Relaxed crystal structures

CaGa2Se2S2 (Cccm), relaxed in r2SCANh:
{"group": "Cccm", "cell": {"a": 6.141, "b": 10.517, "c": 10.363}, "sites": [["Ca", "4a", 0, 0, 0.25], ["Ga", "8l", 0.0088, 0.2626, 0], ["Se", "8l", 0.2327, 0.922, 0], ["S", "8k", 0.25, 0.25, 0.1676]]}

Ca7Ga16CrSe16S16 (P2), relaxed in r2SCANh:
{"group": "P2", "cell": {"a": 10.316, "b": 12.318, "c": 10.528, "beta": 88.58}, "sites": [["Cr", "1a", 0, 0.115, 0], ["Ca", "1a", 0, 0.517, 0], ["Ca", "1c", 0.5, -0.0145, 0], ["Ca", "1c", 0.5, 0.502, 0], ["Ca", "1b", 0, 0.2713, 0.5], ["Ca", "1b", 0, 0.7575, 0.5], ["Ca", "1d", 0.5, 0.2431, 0.5], ["Ca", "1d", 0.5, 0.753, 0.5], ["Ga", "2e", 0.2504, -0.0002, 0.7571], ["Ga", "2e", 0.2531, 0.5044, 0.743], ["Ga", "2e", 0.2358, 0.993, 0.2708], ["Ga", "2e", 0.2519, 0.4961, 0.2692], ["Ga", "2e", 0.2454, 0.2544, 0.245], ["Ga", "2e", 0.2489, 0.754, 0.2469], ["Ga", "2e", 0.2555, 0.2462, 0.7726], ["Ga", "2e", 0.254, 0.7458, 0.7707], ["Se", "2e", 0.2364, 0.1162, 0.0846], ["Se", "2e", 0.2526, 0.6169, 0.086], ["Se", "2e", 0.2497, 0.878, 0.9342], ["Se", "2e", 0.249, 0.3852, 0.9296], ["Se", "2e", 0.2552, 0.3638, 0.5863], ["Se", "2e", 0.253, 0.8688, 0.5886], ["Se", "2e", 0.2401, 0.1331, 0.4286], ["Se", "2e", 0.251, 0.632, 0.4303], ["S", "2e", 0.0837, 0.1264, 0.7765], ["S", "2e", 0.0855, 0.6244, 0.7582], ["S", "2e", 0.0804, 0.3778, 0.2601], ["S", "2e", 0.0769, 0.8679, 0.267], ["S", "2e", 0.4191, 0.1227, 0.7563], ["S", "2e", 0.4215, 0.6237, 0.7521], ["S", "2e", 0.4162, 0.3714, 0.2525], ["S", "2e", 0.4122, 0.8796, 0.253]]}

Ca7PdGa16Se16S16 (P2), relaxed in r2SCANh:
{"group": "P2", "cell": {"a": 10.299, "b": 12.331, "c": 10.507, "beta": 88.96}, "sites": [["Pd", "1a", 0, 0.121, 0], ["Ca", "1a", 0, 0.514, 0], ["Ca", "1c", 0.5, -0.0176, 0], ["Ca", "1c", 0.5, 0.5061, 0], ["Ca", "1b", 0, 0.276, 0.5], ["Ca", "1b", 0, 0.7564, 0.5], ["Ca", "1d", 0.5, 0.2436, 0.5], ["Ca", "1d", 0.5, 0.7568, 0.5], ["Ga", "2e", 0.2494, -0.001, 0.7629], ["Ga", "2e", 0.2543, 0.5043, 0.744], ["Ga", "2e", 0.2297, 0.9935, 0.2709], ["Ga", "2e", 0.2523, 0.4966, 0.2709], ["Ga", "2e", 0.2405, 0.2553, 0.2459], ["Ga", "2e", 0.2476, 0.7547, 0.2476], ["Ga", "2e", 0.2561, 0.2458, 0.778], ["Ga", "2e", 0.255, 0.7454, 0.7714], ["Se", "2e", 0.2257, 0.1175, 0.0843], ["Se", "2e", 0.2515, 0.6171, 0.0873], ["Se", "2e", 0.2515, 0.8753, 0.9373], ["Se", "2e", 0.2517, 0.3866, 0.932], ["Se", "2e", 0.2556, 0.3619, 0.5893], ["Se", "2e", 0.2527, 0.8703, 0.591], ["Se", "2e", 0.2374, 0.1331, 0.4295], ["Se", "2e", 0.2523, 0.6329, 0.4318], ["S", "2e", 0.0831, 0.1262, 0.7863], ["S", "2e", 0.0865, 0.6239, 0.7581], ["S", "2e", 0.0782, 0.3805, 0.2612], ["S", "2e", 0.0739, 0.8664, 0.2672], ["S", "2e", 0.4193, 0.1217, 0.7606], ["S", "2e", 0.4229, 0.6236, 0.7528], ["S", "2e", 0.414, 0.3698, 0.2548], ["S", "2e", 0.409, 0.8822, 0.2541]]}

Ca7Ga16SiSe16S16 (P2), relaxed in r2SCANh:
{"group": "P2", "cell": {"a": 10.323, "b": 12.306, "c": 10.519, "beta": 89.44}, "sites": [["Si", "1a", 0, 0.1858, 0], ["Ca", "1a", 0, 0.5063, 0], ["Ca", "1c", 0.5, -0.0148, 0], ["Ca", "1c", 0.5, 0.5088, 0], ["Ca", "1b", 0, 0.2696, 0.5], ["Ca", "1b", 0, 0.7553, 0.5], ["Ca", "1d", 0.5, 0.2453, 0.5], ["Ca", "1d", 0.5, 0.7582, 0.5], ["Ga", "2e", 0.2489, 0.0004, 0.7595], ["Ga", "2e", 0.254, 0.5051, 0.7428], ["Ga", "2e", 0.2316, 0.9925, 0.2713], ["Ga", "2e", 0.2525, 0.4961, 0.2699], ["Ga", "2e", 0.2449, 0.2541, 0.2456], ["Ga", "2e", 0.2468, 0.7539, 0.2469], ["Ga", "2e", 0.2594, 0.2468, 0.7709], ["Ga", "2e", 0.254, 0.746, 0.7715], ["Se", "2e", 0.2279, 0.1163, 0.0843], ["Se", "2e", 0.2496, 0.6164, 0.0864], ["Se", "2e", 0.2509, 0.8779, 0.9354], ["Se", "2e", 0.2541, 0.3851, 0.9292], ["Se", "2e", 0.2555, 0.3648, 0.5853], ["Se", "2e", 0.2516, 0.8697, 0.5898], ["Se", "2e", 0.2404, 0.1327, 0.4291], ["Se", "2e", 0.253, 0.6324, 0.431], ["S", "2e", 0.0849, 0.1303, 0.7765], ["S", "2e", 0.0862, 0.6238, 0.7574], ["S", "2e", 0.0801, 0.3782, 0.259], ["S", "2e", 0.0744, 0.8667, 0.2669], ["S", "2e", 0.4204, 0.1214, 0.7583], ["S", "2e", 0.4222, 0.6246, 0.7542], ["S", "2e", 0.4156, 0.3706, 0.2549], ["S", "2e", 0.4094, 0.8805, 0.2539]]}

Ca7PtGa16Se16S16 (P2), relaxed in r2SCANh:
{"group": "P2", "cell": {"a": 10.297, "b": 12.333, "c": 10.51, "beta": 89.2}, "sites": [["Pt", "1a", 0, 0.122, 0], ["Ca", "1a", 0, 0.5121, 0], ["Ca", "1c", 0.5, -0.0174, 0], ["Ca", "1c", 0.5, 0.5089, 0], ["Ca", "1b", 0, 0.2767, 0.5], ["Ca", "1b", 0, 0.7561, 0.5], ["Ca", "1d", 0.5, 0.2446, 0.5], ["Ca", "1d", 0.5, 0.7593, 0.5], ["Ga", "2e", 0.2493, -0.0014, 0.7648], ["Ga", "2e", 0.2546, 0.5042, 0.7446], ["Ga", "2e", 0.2285, 0.9934, 0.272], ["Ga", "2e", 0.2525, 0.4968, 0.2719], ["Ga", "2e", 0.2394, 0.2555, 0.2472], ["Ga", "2e", 0.2471, 0.7547, 0.2483], ["Ga", "2e", 0.257, 0.2457, 0.7797], ["Ga", "2e", 0.2553, 0.7452, 0.772], ["Se", "2e", 0.2232, 0.1178, 0.0851], ["Se", "2e", 0.2507, 0.617, 0.0882], ["Se", "2e", 0.2524, 0.8744, 0.9385], ["Se", "2e", 0.2532, 0.387, 0.933], ["Se", "2e", 0.2556, 0.3613, 0.5906], ["Se", "2e", 0.2523, 0.8706, 0.5922], ["Se", "2e", 0.237, 0.1331, 0.4305], ["Se", "2e", 0.253, 0.6332, 0.4327], ["S", "2e", 0.0831, 0.1262, 0.7895], ["S", "2e", 0.0869, 0.6237, 0.7583], ["S", "2e", 0.0777, 0.3812, 0.2617], ["S", "2e", 0.0731, 0.866, 0.2677], ["S", "2e", 0.4196, 0.1212, 0.7624], ["S", "2e", 0.4232, 0.6236, 0.7537], ["S", "2e", 0.4135, 0.3694, 0.2566], ["S", "2e", 0.4083, 0.8825, 0.2552]]}

Ca7PtGa16Se16S16 (P2), relaxed in PBEsol:
{"group": "P2", "cell": {"a": 10.169, "b": 12.266, "c": 10.303, "beta": 89.07}, "sites": [["Pt", "1a", 0, 0.1221, 0], ["Ca", "1a", 0, 0.5092, 0], ["Ca", "1c", 0.5, -0.0189, 0], ["Ca", "1c", 0.5, 0.5061, 0], ["Ca", "1b", 0, 0.2758, 0.5], ["Ca", "1b", 0, 0.7534, 0.5], ["Ca", "1d", 0.5, 0.2419, 0.5], ["Ca", "1d", 0.5, 0.7568, 0.5], ["Ga", "2e", 0.2493, -0.0012, 0.7617], ["Ga", "2e", 0.2545, 0.5048, 0.7428], ["Ga", "2e", 0.2291, 0.993, 0.2729], ["Ga", "2e", 0.2532, 0.4969, 0.2709], ["Ga", "2e", 0.2406, 0.2559, 0.2462], ["Ga", "2e", 0.2479, 0.7546, 0.2468], ["Ga", "2e", 0.2576, 0.2458, 0.7774], ["Ga", "2e", 0.2547, 0.7454, 0.7721], ["Se", "2e", 0.2261, 0.1173, 0.0803], ["Se", "2e", 0.2512, 0.617, 0.0818], ["Se", "2e", 0.2487, 0.8759, 0.9423], ["Se", "2e", 0.2524, 0.3869, 0.936], ["Se", "2e", 0.2565, 0.3621, 0.5838], ["Se", "2e", 0.2519, 0.8696, 0.5857], ["Se", "2e", 0.2371, 0.1335, 0.4354], ["Se", "2e", 0.253, 0.6332, 0.4365], ["S", "2e", 0.0791, 0.1267, 0.7856], ["S", "2e", 0.0824, 0.6239, 0.757], ["S", "2e", 0.0746, 0.3816, 0.2599], ["S", "2e", 0.0698, 0.8657, 0.2656], ["S", "2e", 0.4241, 0.1211, 0.7598], ["S", "2e", 0.427, 0.6242, 0.7528], ["S", "2e", 0.4185, 0.3698, 0.255], ["S", "2e", 0.413, 0.8825, 0.255]]}

Ca7Ga16TeSe16S16 (P2), relaxed in r2SCANh:
{"group": "P2", "cell": {"a": 10.379, "b": 12.32, "c": 10.581, "beta": 88.35}, "sites": [["Te", "1a", 0, 0.1218, 0], ["Ca", "1a", 0, 0.5088, 0], ["Ca", "1c", 0.5, -0.0262, 0], ["Ca", "1c", 0.5, 0.4997, 0], ["Ca", "1b", 0, 0.2715, 0.5], ["Ca", "1b", 0, 0.7601, 0.5], ["Ca", "1d", 0.5, 0.242, 0.5], ["Ca", "1d", 0.5, 0.7458, 0.5], ["Ga", "2e", 0.2547, -0.0009, 0.7495], ["Ga", "2e", 0.2538, 0.5051, 0.7412], ["Ga", "2e", 0.2402, 0.9924, 0.2705], ["Ga", "2e", 0.2507, 0.4967, 0.2672], ["Ga", "2e", 0.2511, 0.2563, 0.2457], ["Ga", "2e", 0.2473, 0.7534, 0.2448], ["Ga", "2e", 0.258, 0.2479, 0.7642], ["Ga", "2e", 0.254, 0.7457, 0.769], ["Se", "2e", 0.2531, 0.1178, 0.0863], ["Se", "2e", 0.2514, 0.6163, 0.0841], ["Se", "2e", 0.2486, 0.8804, 0.9288], ["Se", "2e", 0.2504, 0.3837, 0.9246], ["Se", "2e", 0.2562, 0.3674, 0.5813], ["Se", "2e", 0.2553, 0.866, 0.5849], ["Se", "2e", 0.242, 0.1337, 0.4266], ["Se", "2e", 0.2481, 0.6321, 0.4279], ["S", "2e", 0.0889, 0.1265, 0.7578], ["S", "2e", 0.0866, 0.6241, 0.7588], ["S", "2e", 0.0829, 0.3758, 0.2577], ["S", "2e", 0.0791, 0.8702, 0.2658], ["S", "2e", 0.42, 0.1237, 0.7491], ["S", "2e", 0.4213, 0.6243, 0.75], ["S", "2e", 0.4177, 0.3755, 0.2517], ["S", "2e", 0.4127, 0.8765, 0.2509]]}

Ca7BiGa16Se16S16 (P2), relaxed in r2SCANh:
{"group": "P2", "cell": {"a": 10.399, "b": 12.301, "c": 10.622, "beta": 87.85}, "sites": [["Bi", "1a", 0, 0.1002, 0], ["Ca", "1a", 0, 0.5131, 0], ["Ca", "1c", 0.5, -0.027, 0], ["Ca", "1c", 0.5, 0.4947, 0], ["Ca", "1b", 0, 0.2653, 0.5], ["Ca", "1b", 0, 0.7611, 0.5], ["Ca", "1d", 0.5, 0.2413, 0.5], ["Ca", "1d", 0.5, 0.7408, 0.5], ["Ga", "2e", 0.2552, 0.001, 0.7412], ["Ga", "2e", 0.2518, 0.5051, 0.74], ["Ga", "2e", 0.2469, 0.9929, 0.2687], ["Ga", "2e", 0.2499, 0.4961, 0.2644], ["Ga", "2e", 0.2552, 0.2554, 0.2435], ["Ga", "2e", 0.2487, 0.7531, 0.2434], ["Ga", "2e", 0.2551, 0.248, 0.7588], ["Ga", "2e", 0.252, 0.7463, 0.767], ["Se", "2e", 0.264, 0.1168, 0.0849], ["Se", "2e", 0.2528, 0.6166, 0.0821], ["Se", "2e", 0.2456, 0.8842, 0.9236], ["Se", "2e", 0.2466, 0.3822, 0.9217], ["Se", "2e", 0.2552, 0.3693, 0.5785], ["Se", "2e", 0.256, 0.8645, 0.5814], ["Se", "2e", 0.2459, 0.1339, 0.4244], ["Se", "2e", 0.2466, 0.6313, 0.4251], ["S", "2e", 0.088, 0.1263, 0.7459], ["S", "2e", 0.0848, 0.6248, 0.7584], ["S", "2e", 0.0849, 0.3731, 0.256], ["S", "2e", 0.0828, 0.8724, 0.2651], ["S", "2e", 0.419, 0.1255, 0.7434], ["S", "2e", 0.4189, 0.6246, 0.7486], ["S", "2e", 0.4193, 0.3772, 0.248], ["S", "2e", 0.416, 0.874, 0.2485]]}

Ca7NiGa16Se16S16 (P2), relaxed in r2SCANh:
{"group": "P2", "cell": {"a": 10.277, "b": 12.33, "c": 10.49, "beta": 89.05}, "sites": [["Ni", "1a", 0, 0.121, 0], ["Ca", "1a", 0, 0.5153, 0], ["Ca", "1c", 0.5, -0.016, 0], ["Ca", "1c", 0.5, 0.5075, 0], ["Ca", "1b", 0, 0.2768, 0.5], ["Ca", "1b", 0, 0.7555, 0.5], ["Ca", "1d", 0.5, 0.2427, 0.5], ["Ca", "1d", 0.5, 0.7598, 0.5], ["Ga", "2e", 0.2472, -0.0011, 0.7667], ["Ga", "2e", 0.2542, 0.504, 0.7441], ["Ga", "2e", 0.2271, 0.9937, 0.2701], ["Ga", "2e", 0.2528, 0.4964, 0.2715], ["Ga", "2e", 0.2377, 0.2547, 0.2449], ["Ga", "2e", 0.2478, 0.7548, 0.2482], ["Ga", "2e", 0.2552, 0.2451, 0.7818], ["Ga", "2e", 0.2552, 0.7453, 0.7716], ["Se", "2e", 0.2176, 0.1171, 0.0827], ["Se", "2e", 0.2517, 0.6173, 0.088], ["Se", "2e", 0.2524, 0.8736, 0.9394], ["Se", "2e", 0.2519, 0.3876, 0.9336], ["Se", "2e", 0.2555, 0.3601, 0.5913], ["Se", "2e", 0.2516, 0.8717, 0.5926], ["Se", "2e", 0.236, 0.1329, 0.4292], ["Se", "2e", 0.2535, 0.633, 0.4327], ["S", "2e", 0.0809, 0.1263, 0.796], ["S", "2e", 0.0864, 0.6238, 0.7577], ["S", "2e", 0.0771, 0.3816, 0.2617], ["S", "2e", 0.0726, 0.8653, 0.2673], ["S", "2e", 0.4183, 0.1211, 0.7628], ["S", "2e", 0.4232, 0.6234, 0.7529], ["S", "2e", 0.413, 0.3681, 0.2548], ["S", "2e", 0.4081, 0.8835, 0.2546]]}
